Relaxed structures from a DFT study of these cases:
- (cyclopentadienyl)tris(dimethylamido)hafnium adsorbed on a full inhibitor layer of trimethoxy(propyl)silane (bound by Si(nPr)(OMe)3 + H* → SiC5H13O2* + CH4O; 2.5 per nm²) on amorphous HfO2 with 6.7 OH per nm²
- the reaction [C5H13O2Si]* + HfCp(NMe2)3 → NMe2* + [C5H13O2Si]Hf(C5H5)(NMe2)2* (HfCp(NMe2)3 = (cyclopentadienyl)tris(dimethylamido)hafnium) at a full inhibitor layer of trimethoxy(propyl)silane (bound by Si(nPr)(OMe)3 + H* → SiC5H13O2* + CH4O; 2.5 per nm²) on amorphous HfO2 with 6.7 OH per nm²
- the reaction O-H* + HfCp(NMe2)3 → O-Hf(C5H5)(NMe2)2* + HNMe2 (HfCp(NMe2)3 = (cyclopentadienyl)tris(dimethylamido)hafnium) at a full inhibitor layer of trimethoxy(propyl)silane (bound by Si(nPr)(OMe)3 + H* → SiC5H13O2* + CH4O; 2.5 per nm²) on amorphous HfO2 with 6.7 OH per nm²
- (cyclopentadienyl)tris(dimethylamido)hafnium adsorbed on a full inhibitor layer of trimethoxy(propyl)silane (bound by Si(nPr)(OMe)3 + H* → SiC5H13O2* + CH4O; 2.5 per nm²), less one molecule per cell, on amorphous HfO2 with 6.7 OH per nm²
- the reaction O-H* + HfCp(NMe2)3 → O-Hf(C5H5)(NMe2)2* + HNMe2 (HfCp(NMe2)3 = (cyclopentadienyl)tris(dimethylamido)hafnium) at a full inhibitor layer of trimethoxy(propyl)silane (bound by Si(nPr)(OMe)3 + H* → SiC5H13O2* + CH4O; 2.5 per nm²), less one molecule per cell, on amorphous HfO2 with 6.7 OH per nm²
- the reaction O-[C5H13O2Si]* + HfCp(NMe2)3 → O-Hf(C5H5)(NMe2)2* + [C5H13O2Si]NMe2* (HfCp(NMe2)3 = (cyclopentadienyl)tris(dimethylamido)hafnium) at a full inhibitor layer of trimethoxy(propyl)silane (bound by Si(nPr)(OMe)3 + H* → SiC5H13O2* + CH4O; 2.5 per nm²), less one molecule per cell, on amorphous HfO2 with 6.7 OH per nm²

They can include metastable forms and reference structures, such as a clean host or a free molecule. Learned potentials proposed many of the starting structures, and made any amorphous part.

A slab (C26H73Hf29N3O69Si3), relaxed in r2SCAN+rVV10 with the first 49 atoms held:
203
Lattice="11.0452 0 0 -0.3012 10.8186 0 0 0 35" pbc="T T F"
H 3.936 6.808 6
O 4.147 7.473 6.655
H 0.503 1.544 7.021
H 2.618 3.776 7.005
O 1.034 0.885 7.479
O 1.971 3.436 7.627
H 6.892 8.544 7.691
O 1.544 9.102 7.87
O 9.528 8.735 8.066
Hf 3.057 7.979 8.209
H 4.377 10.627 8.22
O 2.018 6.307 8.3
O 4.565 9.685 8.311
O 6.901 8.257 8.61
Hf -0.088 9.996 8.559
O 10.165 4.413 8.75
Hf 2.333 1.742 8.914
O 4.261 1.958 8.916
Hf 1.026 4.792 8.981
H 6.879 6.044 8.958
O 9.872 0.572 9.287
O 6.962 5.309 9.578
O 7.571 2.533 9.751
Hf 8.725 8.243 9.782
O 1.72 0.124 9.932
Hf 5.617 9.168 10.042
O 1.548 3.061 10.13
Hf 8.717 4.309 10.109
O 3.958 7.954 10.117
Hf 5.618 2.347 10.356
O 9.403 6.454 10.389
O 10.53 9.066 10.431
O 5.564 0.263 10.567
Hf 8.797 1.012 10.78
O 7.66 9.826 10.836
O 0.983 5.385 10.872
O 5.046 4.194 10.951
O 6.887 7.56 10.973
O 9.74 2.813 11.216
Hf 6.206 5.764 11.69
O 1.466 8.172 11.661
Hf 0.733 10.249 11.7
Hf -0.152 6.857 11.828
Hf 0.517 3.438 11.92
O 7.726 4.499 11.956
O 4.279 2.079 12.061
O 6.846 1.814 12.203
Hf 3.387 7.977 12.179
O 5.192 9.052 12.168
O 9.956 0.164 12.269
O 0.981 1.474 12.338
O 4.172 6.113 12.332
Hf 5.164 0.309 12.65
O 10.292 5.028 12.583
O 2.81 10.176 12.556
Hf 4.004 4.004 12.73
Hf 7.385 8.689 12.748
O 9.411 8.103 12.764
O 2.085 3.814 13.187
O 6.788 6.865 13.481
O 6.679 10.451 13.498
Hf 7.467 3.127 13.637
O 5.735 4.213 13.601
O 0.458 9.914 13.723
O 0.388 6.864 13.89
Hf 10.797 1.073 13.994
O -0.07 3.157 14.246
O 3.01 8.106 14.232
O 8.861 1.732 14.253
O 4.403 0.281 14.539
Hf 10.204 5.153 14.563
Hf 10.162 8.602 14.721
Hf 2.271 10.096 14.713
O 8.279 4.674 14.814
H 5.746 4.969 14.799
O 7.977 8.788 14.826
O 3.169 5.135 15.009
Hf 7.922 0.134 15.137
O 1.578 1.226 15.094
O 6.568 1.861 15.142
Hf 1.861 3.353 15.204
Hf 1.918 6.803 15.371
Hf 7.393 6.756 15.45
O 9.65 10.536 15.413
O 3.854 2.829 15.479
O 9.454 6.861 15.571
O 5.81 5.429 15.716
O 0.731 5.062 15.819
O 0.96 8.577 15.848
Hf 4.979 1.308 16.211
O 6.272 7.987 16.637
O 3.068 10.413 16.655
O 6.28 10.637 16.689
Hf 4.236 4.706 16.753
H 6.174 9.642 16.803
H 10.186 2.976 16.991
O 3.099 6.556 17.071
H 0.249 1.585 17.157
H 5.59 7.549 17.161
O 2.371 3.71 17.423
O 5.3 2.999 17.49
H 9.731 5.017 17.472
C 10.606 2.248 17.695
O 7.858 5.899 17.693
H 3.323 7.232 17.727
H -0.029 9.814 17.822
H 9.755 6.692 18.032
H 9.782 1.637 18.075
C 9.23 5.741 18.11
H 5.99 3.133 18.16
Si 3.045 10.243 18.241
O 5.264 5.633 18.318
O 4.482 0.621 18.507
O 3.638 8.778 18.719
O 0.193 2.879 18.795
Si 1.555 3.804 18.817
H 0.669 8.578 18.817
C 0.322 9.618 18.838
Si 6.739 5.54 18.899
H 1.462 0.787 18.989
O 1.118 5.366 19.134
H 9.278 5.379 19.137
C 1.478 10.573 19.162
H 7.572 8.438 19.253
H 6.347 0.447 19.351
O 7.02 3.971 19.361
C 5.344 0.786 19.624
H 5.88 8.339 19.583
H 9.427 9.047 19.621
C 10.224 9.761 19.832
H 9.793 10.766 19.791
H 5.37 1.842 19.895
H 8.901 3.227 19.862
H 4.494 3.969 19.95
H 3.865 7.197 19.986
C 3.379 8.174 19.989
C 6.858 8.151 20.03
H 2.833 2.167 20.13
H 2.308 8.038 20.147
H 1.705 10.518 20.237
C 2.516 3.201 20.302
C 7.929 3.44 20.316
H 0.076 6.678 20.308
C 0.572 5.706 20.394
C 7.017 6.663 20.352
H 4.99 0.205 20.48
H 7.515 2.51 20.706
C 3.722 4.044 20.717
H 10.878 4.971 20.74
H 3.45 5.104 20.743
H 8.005 6.495 20.799
H 3.791 8.776 20.805
H 10.565 9.595 20.86
H 6.972 10.08 21.039
H 1.798 3.152 21.13
H 6.292 6.37 21.125
H 8.073 4.123 21.159
H 1.354 5.786 21.16
H 0.163 1.576 21.321
C 7.046 9.015 21.269
H 8.026 8.838 21.721
H 8.899 0.423 22.015
H 6.291 8.781 22.027
H 2.805 0.438 22.057
C 10.578 1.87 22.148
H 4.598 2.59 22.074
C 4.308 3.644 22.066
H 5.195 4.235 22.308
H 1.504 8.977 22.28
C 9.352 1.268 22.511
H 3.582 3.789 22.871
C 2.649 0.553 23.142
C 10.831 2.918 23.066
H 0.651 3.567 23.075
H 2.496 1.621 23.331
C 1.411 9.18 23.359
H 3.59 0.273 23.64
C 8.835 1.96 23.636
N 1.232 10.589 23.624
H 0.56 8.61 23.735
H 2.325 8.793 23.837
H 7.714 10.166 23.891
C 9.746 2.98 23.977
H 7.914 1.734 24.154
Hf 10.984 0.78 24.391
H 8.166 8.543 24.419
C 8.154 9.603 24.713
H 9.653 3.673 24.799
N 9.481 10.078 25.023
H 7.483 9.684 25.583
H 10.099 8.227 25.846
H 2.719 0.934 25.867
N 0.727 1.535 26.126
C 10.046 9.293 26.113
H 0.013 9.627 26.357
C 2.105 1.505 26.563
H 2.535 2.516 26.649
H 9.889 2.195 26.793
H 9.438 9.373 27.026
C 10.943 2.245 27.076
H 0.173 3.31 27.16
H 2.199 1.035 27.555
H -0.016 1.81 28.083

A slab (C26H73Hf29N3O69Si3), relaxed in r2SCAN+rVV10 with the first 49 atoms held:
203
Lattice="11.0452 0 0 -0.3012 10.8186 0 0 0 35" pbc="T T F"
H 3.936 6.808 6
O 4.147 7.473 6.655
H 0.503 1.544 7.021
H 2.618 3.776 7.005
O 1.034 0.885 7.479
O 1.971 3.436 7.627
H 6.892 8.544 7.691
O 1.544 9.102 7.87
O 9.528 8.735 8.066
Hf 3.057 7.979 8.209
H 4.377 10.627 8.22
O 2.018 6.307 8.3
O 4.565 9.685 8.311
O 6.901 8.257 8.61
Hf -0.088 9.996 8.559
O 10.165 4.413 8.75
Hf 2.333 1.742 8.914
O 4.261 1.958 8.916
Hf 1.026 4.792 8.981
H 6.879 6.044 8.958
O 9.872 0.572 9.287
O 6.962 5.309 9.578
O 7.571 2.533 9.751
Hf 8.725 8.243 9.782
O 1.72 0.124 9.932
Hf 5.617 9.168 10.042
O 1.548 3.061 10.13
Hf 8.717 4.309 10.109
O 3.958 7.954 10.117
Hf 5.618 2.347 10.356
O 9.403 6.454 10.389
O 10.53 9.066 10.431
O 5.564 0.263 10.567
Hf 8.797 1.012 10.78
O 7.66 9.826 10.836
O 0.983 5.385 10.872
O 5.046 4.194 10.951
O 6.887 7.56 10.973
O 9.74 2.813 11.216
Hf 6.206 5.764 11.69
O 1.466 8.172 11.661
Hf 0.733 10.249 11.7
Hf -0.152 6.857 11.828
Hf 0.517 3.438 11.92
O 7.726 4.499 11.956
O 4.279 2.079 12.061
O 6.846 1.814 12.203
Hf 3.387 7.977 12.179
O 5.192 9.052 12.168
O 9.954 0.162 12.269
O 0.98 1.472 12.336
O 4.175 6.114 12.337
O 10.293 5.032 12.587
O 2.809 10.18 12.554
Hf 5.16 0.308 12.651
Hf 4.012 4.003 12.744
Hf 7.389 8.695 12.743
O 9.408 8.102 12.764
O 2.089 3.82 13.179
O 6.789 6.86 13.472
O 6.686 10.453 13.493
Hf 7.47 3.124 13.635
O 5.743 4.217 13.619
O 0.459 9.909 13.725
O 0.38 6.87 13.891
Hf 10.795 1.071 13.991
O -0.067 3.158 14.234
O 3.016 8.113 14.226
O 8.864 1.735 14.258
O 4.411 0.264 14.543
Hf 10.202 5.152 14.57
Hf 10.163 8.592 14.724
Hf 2.271 10.1 14.719
O 8.272 4.68 14.808
O 7.983 8.781 14.829
H 5.784 4.904 14.858
O 3.193 5.13 15.001
Hf 7.922 0.134 15.135
O 1.572 1.224 15.089
O 6.573 1.862 15.151
Hf 1.866 3.342 15.198
Hf 1.933 6.796 15.344
Hf 7.365 6.752 15.417
O 9.648 10.53 15.408
O 3.864 2.814 15.456
O 9.439 6.848 15.586
O 0.746 5.071 15.805
O 5.855 5.364 15.78
O 0.964 8.563 15.855
Hf 4.984 1.296 16.22
O 6.058 8.018 16.385
H 6.089 9.606 16.676
O 3.047 10.464 16.665
O 6.264 10.606 16.664
H -0.009 2.098 16.838
Hf 4.222 4.675 16.769
H 5.29 7.593 16.784
O 3.105 6.56 17.049
H 10.01 3.557 17.061
O 2.359 3.681 17.377
O 5.264 2.963 17.523
H -0.035 10.383 17.549
C 10.427 2.671 17.551
H 3.288 7.216 17.737
H 9.265 7.716 17.714
H 9.594 2.028 17.844
O 7.722 6.376 17.911
H 0.473 6.893 18.006
H 5.988 3.156 18.144
H 7.703 8.438 18.182
H 10.389 5.563 18.299
C 8.376 7.591 18.329
Si 2.971 10.279 18.253
O 5.161 5.582 18.381
O 4.515 0.535 18.559
H 0.202 9.038 18.622
C 0.113 10.129 18.602
O 0.127 3.007 18.703
O 3.417 8.766 18.736
Si 1.549 3.836 18.784
C 0.139 6.163 18.753
H 1.609 1.054 18.959
Si 6.634 5.64 18.975
H 9.013 10.209 18.981
C 1.407 10.792 19.098
O 7.134 4.071 19.157
O 1.22 5.38 19.204
H 8.677 7.53 19.375
C 9.949 10.57 19.419
H 10.204 0.84 19.467
H 5.914 10.717 19.543
H 10.771 6.701 19.611
C 5.376 0.584 19.687
H 5.75 1.605 19.79
H 3.313 2.504 19.81
H 8.394 2.6 19.818
H 9.132 4.203 19.764
H 1.817 8.016 19.841
C 2.9 8.122 19.906
C 8.211 3.661 19.992
H 3.335 7.125 19.959
H 5.439 8.115 19.984
C 2.563 3.195 20.212
H 1.516 10.656 20.184
H 3.871 4.904 20.386
H 7.033 8.596 20.476
H 10.007 10.216 20.452
H 4.835 0.319 20.601
C 6.686 6.463 20.646
C 6.211 7.921 20.733
H 3.165 8.679 20.809
H 1.912 2.596 20.862
H 7.957 3.803 21.047
C 3.262 4.278 21.045
H 7.665 6.354 21.129
H 6.005 5.837 21.241
H 0.348 8.589 21.266
H 8.331 0.492 21.433
H 10.365 2.019 21.392
H 2.508 4.937 21.485
H 4.941 3.075 21.715
H 8.769 8.588 21.783
C 4.144 3.692 22.141
C 5.69 8.28 22.119
C -0.11 8.266 22.189
H 5.382 9.327 22.182
H 2.147 9.905 22.333
H 4.828 7.659 22.382
C 8.443 0.528 22.53
C 10.381 1.925 22.488
C 9.545 8.266 22.462
H 3.11 0.687 22.677
H 4.614 4.473 22.746
H 0.371 2.025 22.818
H 3.562 3.058 22.816
N 9.827 0.658 22.935
H 7.844 1.381 22.887
H 9.809 2.772 22.897
H 6.456 8.11 22.88
H 7.691 10.44 22.941
C 2.466 10.567 23.139
C 0.561 7.793 23.339
H 1.629 7.685 23.453
H 3.34 10.109 23.629
C 9.359 7.791 23.78
Hf 10.537 10.048 23.978
N 1.387 10.803 24.074
C 10.634 7.503 24.323
H 8.416 7.681 24.295
H 2.445 1.848 24.732
C 2.133 0.873 25.134
H 10.827 7.122 25.314
H 8.662 1.006 25.385
H 3 0.455 25.67
H 1.333 1.043 25.855
N 9.829 10.407 25.855
C 9.039 0.454 26.246
H 0.181 9.087 26.716
H 7.903 10.706 26.688
H 9.363 1.185 27.003
C 10.356 9.687 26.996
H 9.611 9.014 27.447
H 10.685 10.382 27.783

A slab (C26H73Hf29N3O69Si3), relaxed in r2SCAN+rVV10 with the first 49 atoms held:
203
Lattice="11.0452 0 0 -0.3012 10.8186 0 0 0 35" pbc="T T F"
H 3.936 6.808 6
O 4.147 7.473 6.655
H 0.503 1.544 7.021
H 2.618 3.776 7.005
O 1.034 0.885 7.479
O 1.971 3.436 7.627
H 6.892 8.544 7.691
O 1.544 9.102 7.87
O 9.528 8.735 8.066
Hf 3.057 7.979 8.209
H 4.377 10.627 8.22
O 2.018 6.307 8.3
O 4.565 9.685 8.311
O 6.901 8.257 8.61
Hf -0.088 9.996 8.559
O 10.165 4.413 8.75
Hf 2.333 1.742 8.914
O 4.261 1.958 8.916
Hf 1.026 4.792 8.981
H 6.879 6.044 8.958
O 9.872 0.572 9.287
O 6.962 5.309 9.578
O 7.571 2.533 9.751
Hf 8.725 8.243 9.782
O 1.72 0.124 9.932
Hf 5.617 9.168 10.042
O 1.548 3.061 10.13
Hf 8.717 4.309 10.109
O 3.958 7.954 10.117
Hf 5.618 2.347 10.356
O 9.403 6.454 10.389
O 10.53 9.066 10.431
O 5.564 0.263 10.567
Hf 8.797 1.012 10.78
O 7.66 9.826 10.836
O 0.983 5.385 10.872
O 5.046 4.194 10.951
O 6.887 7.56 10.973
O 9.74 2.813 11.216
Hf 6.206 5.764 11.69
O 1.466 8.172 11.661
Hf 0.733 10.249 11.7
Hf -0.152 6.857 11.828
Hf 0.517 3.438 11.92
O 7.726 4.499 11.956
O 4.279 2.079 12.061
O 6.846 1.814 12.203
Hf 3.387 7.977 12.179
O 5.192 9.052 12.168
O 9.955 0.165 12.269
O 0.981 1.474 12.34
O 4.173 6.112 12.333
O 10.291 5.028 12.58
O 2.809 10.174 12.555
Hf 5.165 0.309 12.65
Hf 4.005 4.004 12.731
Hf 7.385 8.688 12.748
O 9.409 8.102 12.764
O 2.086 3.809 13.189
O 6.787 6.863 13.482
O 6.681 10.451 13.498
Hf 7.464 3.124 13.641
O 5.733 4.208 13.607
O 0.457 9.915 13.723
O 0.387 6.864 13.888
Hf 10.796 1.074 13.997
O -0.071 3.159 14.243
O 3.013 8.105 14.23
O 8.861 1.732 14.259
O 4.4 0.282 14.536
Hf 10.203 5.154 14.56
Hf 10.16 8.6 14.72
Hf 2.27 10.092 14.71
O 8.28 4.672 14.817
H 5.747 4.964 14.807
O 7.975 8.784 14.827
O 3.171 5.129 15.011
Hf 7.921 0.132 15.138
O 1.571 1.228 15.1
O 6.566 1.857 15.143
Hf 1.86 3.351 15.206
Hf 1.922 6.801 15.371
O 9.648 10.531 15.411
O 3.848 2.823 15.491
Hf 7.391 6.754 15.452
O 9.452 6.859 15.573
O 5.813 5.424 15.724
O 0.732 5.065 15.816
O 0.963 8.574 15.844
Hf 4.977 1.299 16.215
O 6.267 7.988 16.635
O 3.074 10.408 16.649
O 6.279 10.632 16.689
Hf 4.236 4.697 16.758
H 6.173 9.635 16.801
H 10.479 3.18 16.889
O 3.109 6.559 17.065
H 5.587 7.55 17.162
H -0.013 1.525 17.257
O 2.373 3.722 17.436
O 5.297 2.987 17.495
H 9.766 5.133 17.501
C 10.55 2.417 17.672
O 7.848 5.916 17.715
H 3.327 7.237 17.72
H -0.002 9.934 17.667
H 9.528 2.158 17.965
C 9.22 5.815 18.148
H 9.697 6.795 18.1
H 5.987 3.12 18.165
Si 3.027 10.238 18.235
O 5.256 5.613 18.332
O 4.477 0.604 18.513
O 3.609 8.773 18.721
C 0.225 9.778 18.724
O 0.201 2.893 18.812
Si 1.571 3.814 18.837
H 0.45 8.707 18.811
H 1.513 0.86 18.91
Si 6.731 5.522 18.914
C 1.444 10.627 19.105
O 1.149 5.381 19.154
H 9.271 5.435 19.169
H 9.171 9.585 19.25
H 6.345 0.381 19.339
O 7.033 3.948 19.344
H 7.583 8.381 19.308
H 10.14 0.38 19.513
C 5.351 0.741 19.623
H 5.883 8.315 19.637
C 10.059 10.129 19.577
H 5.403 1.795 19.9
H 8.935 3.312 19.914
H 4.501 3.979 20.036
H 3.781 7.169 19.968
C 3.302 8.15 19.972
H 2.847 2.155 20.118
H 2.224 8.018 20.087
C 6.86 8.109 20.082
H 1.611 10.568 20.19
C 2.52 3.181 20.319
C 7.923 3.419 20.316
H 0.09 6.69 20.317
C 0.58 5.716 20.406
C 6.993 6.616 20.394
H 4.99 0.163 20.48
H 7.562 2.433 20.611
H 10.235 9.894 20.633
H 10.877 4.982 20.732
C 3.716 4.009 20.793
H 3.687 8.736 20.813
H 3.436 5.065 20.876
H 7.97 6.431 20.859
H 1.793 3.098 21.138
H 6.248 6.322 21.146
H 6.987 10.035 21.091
H 0.081 1.744 21.246
H 7.961 4.046 21.213
H 1.348 5.789 21.187
C 7.066 8.969 21.321
H 8.053 8.794 21.759
H 1.021 8.932 21.85
H 2.896 0.106 21.979
H 8.889 0.463 21.953
C 10.511 1.978 22.102
H 4.585 2.482 22.07
C 4.273 3.529 22.129
H 6.322 8.735 22.089
H 5.14 4.117 22.442
C 9.315 1.312 22.467
H 3.517 3.597 22.919
C 0.922 9.026 22.943
C 10.736 3.008 23.048
C 2.713 0.074 23.065
H 0.533 3.685 23.061
H -0.065 8.654 23.224
H 2.846 1.089 23.448
H 1.681 8.36 23.389
N 1.093 10.391 23.39
H 3.202 10.262 23.506
C 8.794 1.943 23.622
C 9.67 2.986 23.982
H 7.709 10.219 23.987
Hf 11.018 0.796 24.213
H 7.899 1.662 24.155
H 8.162 8.623 24.586
H 9.549 3.641 24.832
C 8.181 9.699 24.819
N 9.535 10.158 25.033
N 1.172 1.716 25.616
H 0.539 3.727 25.604
H 7.555 9.842 25.714
H 10.182 8.305 25.829
H 1.952 10.738 25.867
H 2.243 3.49 26.015
C 1.23 3.07 26.127
C 10.152 9.375 26.09
H 3.174 1.388 26.211
C 2.181 0.919 26.298
H 0.135 9.694 26.276
H 9.602 9.466 27.039
H 0.987 3.112 27.2
H 1.966 0.818 27.374

A slab (C21H61Hf29N3O67Si2), relaxed in r2SCAN+rVV10 with the first 49 atoms held:
183
Lattice="11.0452 0 0 -0.3012 10.8186 0 0 0 32.5" pbc="T T F"
H 3.936 6.808 6
O 4.147 7.473 6.655
H 0.503 1.544 7.021
H 2.618 3.776 7.005
O 1.034 0.885 7.479
O 1.971 3.436 7.627
H 6.892 8.544 7.691
O 1.544 9.102 7.87
O 9.528 8.735 8.066
Hf 3.057 7.979 8.209
H 4.377 10.627 8.22
O 2.018 6.307 8.3
O 4.565 9.685 8.312
O 6.901 8.257 8.61
Hf -0.088 9.996 8.559
O 10.165 4.413 8.75
Hf 2.333 1.742 8.914
O 4.261 1.958 8.916
Hf 1.026 4.792 8.981
H 6.879 6.044 8.958
O 9.872 0.572 9.287
O 6.962 5.309 9.578
O 7.571 2.533 9.751
Hf 8.725 8.243 9.782
O 1.72 0.124 9.932
Hf 5.617 9.168 10.042
O 1.548 3.061 10.13
Hf 8.717 4.309 10.109
O 3.958 7.954 10.117
Hf 5.618 2.347 10.356
O 9.403 6.454 10.389
O 10.53 9.066 10.431
O 5.564 0.263 10.567
Hf 8.797 1.012 10.78
O 7.66 9.826 10.836
O 0.983 5.385 10.872
O 5.046 4.194 10.951
O 6.887 7.56 10.973
O 9.74 2.813 11.216
Hf 6.206 5.764 11.69
O 1.466 8.172 11.661
Hf 0.733 10.249 11.7
Hf -0.152 6.857 11.828
Hf 0.517 3.438 11.92
O 7.726 4.499 11.956
O 4.279 2.079 12.061
O 6.846 1.814 12.203
Hf 3.387 7.977 12.179
O 5.192 9.052 12.168
O 9.96 0.163 12.267
O 0.985 1.475 12.342
O 4.174 6.115 12.328
Hf 5.155 0.306 12.646
O 10.293 5.029 12.588
O 2.808 10.177 12.558
Hf 4.011 4.005 12.744
Hf 7.383 8.691 12.746
O 9.413 8.103 12.766
O 2.084 3.842 13.168
O 6.788 6.866 13.482
O 6.677 10.455 13.492
Hf 7.47 3.132 13.627
O 5.751 4.233 13.596
O 0.463 9.912 13.724
O 0.395 6.861 13.892
Hf 10.797 1.071 13.995
O 8.862 1.733 14.241
O -0.068 3.153 14.246
O 3.021 8.112 14.241
O 4.408 0.264 14.541
Hf 10.203 5.145 14.568
Hf 10.161 8.605 14.719
Hf 2.268 10.096 14.729
O 8.281 4.668 14.824
H 5.759 4.966 14.813
O 7.973 8.79 14.823
O 3.185 5.174 14.983
Hf 7.926 0.138 15.126
O 1.577 1.219 15.094
O 6.579 1.877 15.155
Hf 1.872 3.322 15.182
O 3.881 2.834 15.396
Hf 1.916 6.801 15.353
Hf 7.389 6.759 15.449
O 9.649 10.533 15.405
O 9.451 6.861 15.558
O 5.821 5.413 15.735
O 0.728 5.062 15.829
O 0.969 8.586 15.849
Hf 4.983 1.303 16.197
O 6.243 7.999 16.615
Hf 4.204 4.702 16.742
O 3.073 10.474 16.682
O 6.273 10.628 16.656
H 6.16 9.628 16.761
O 2.964 6.482 17.164
H 5.613 7.55 17.192
H 8.008 3.36 17.298
O 2.344 3.672 17.288
O 5.17 2.975 17.509
H 1.668 4.297 17.578
H 9.871 5.425 17.579
H 0.166 10.162 17.605
O 7.861 5.975 17.685
H 3.256 7.209 17.737
H 9.57 7.076 18.142
C 9.217 6.045 18.189
H 5.729 3.111 18.289
O 5.246 5.597 18.312
Si 3.065 10.306 18.274
C 8.1 3.129 18.364
H 7.89 2.068 18.518
O 4.621 0.546 18.564
H 9.119 3.333 18.7
O 3.507 8.782 18.731
C 0.234 10.184 18.695
H 1.763 1.142 18.837
Si 6.744 5.465 18.844
H 10.277 1.075 18.923
H 9.121 10.348 18.939
H 0.267 9.133 19.01
C 1.828 0.08 19.114
O 7.162 3.882 19.147
H 9.255 5.694 19.221
H 6.193 10.778 19.19
C 10.336 0.038 19.264
H 1.644 5.816 19.357
H 7.82 8.208 19.421
H 0.841 3.259 19.505
C 5.618 0.486 19.576
H 6.095 8.302 19.638
H 3.687 2.817 19.782
H 5.892 1.503 19.863
C 0.891 5.422 20.027
H 3.707 7.232 20.049
C 3.298 8.244 20.038
C 0.455 4.079 20.095
H 3.578 4.547 20.132
C 7.018 7.981 20.133
H 1.943 0.065 20.207
H 2.233 8.205 20.281
H 10.347 0.047 20.359
C 6.97 6.469 20.39
H 4.944 10.788 20.464
C 3.859 3.579 20.557
H 4.944 3.625 20.746
H 3.816 8.834 20.8
H 7.875 6.156 20.92
C 0.156 6.168 20.982
C 10.497 3.995 21.089
H 6.132 6.233 21.059
H 0.255 7.226 21.172
H 7.305 9.856 21.212
H 9.954 3.105 21.37
C 7.236 8.783 21.41
C 10.312 5.288 21.637
H 3.37 1.204 21.676
N 3.128 3.302 21.778
H 8.164 8.478 21.902
H 6.421 8.621 22.122
Hf 1.619 4.539 22.333
C 3.541 2.048 22.364
H 9.629 5.544 22.434
H 4.618 2.055 22.598
H 4.401 7.179 22.599
H 4.54 5.417 22.781
H 0.199 1.977 22.981
H 2.184 8.246 22.97
N 2.603 6.166 23.077
C 4.041 6.307 23.169
H 2.995 1.855 23.289
H 0.851 7.232 23.561
C 1.938 7.353 23.569
C 0.209 2.399 23.989
N 0.966 3.633 24.033
H 4.365 6.451 24.211
H 10.209 2.538 24.308
H 2.233 7.573 24.607
H 0.653 1.642 24.652
C 1.072 4.131 25.389
H 1.652 5.054 25.411
H 0.083 4.333 25.828
H 1.571 3.4 26.043
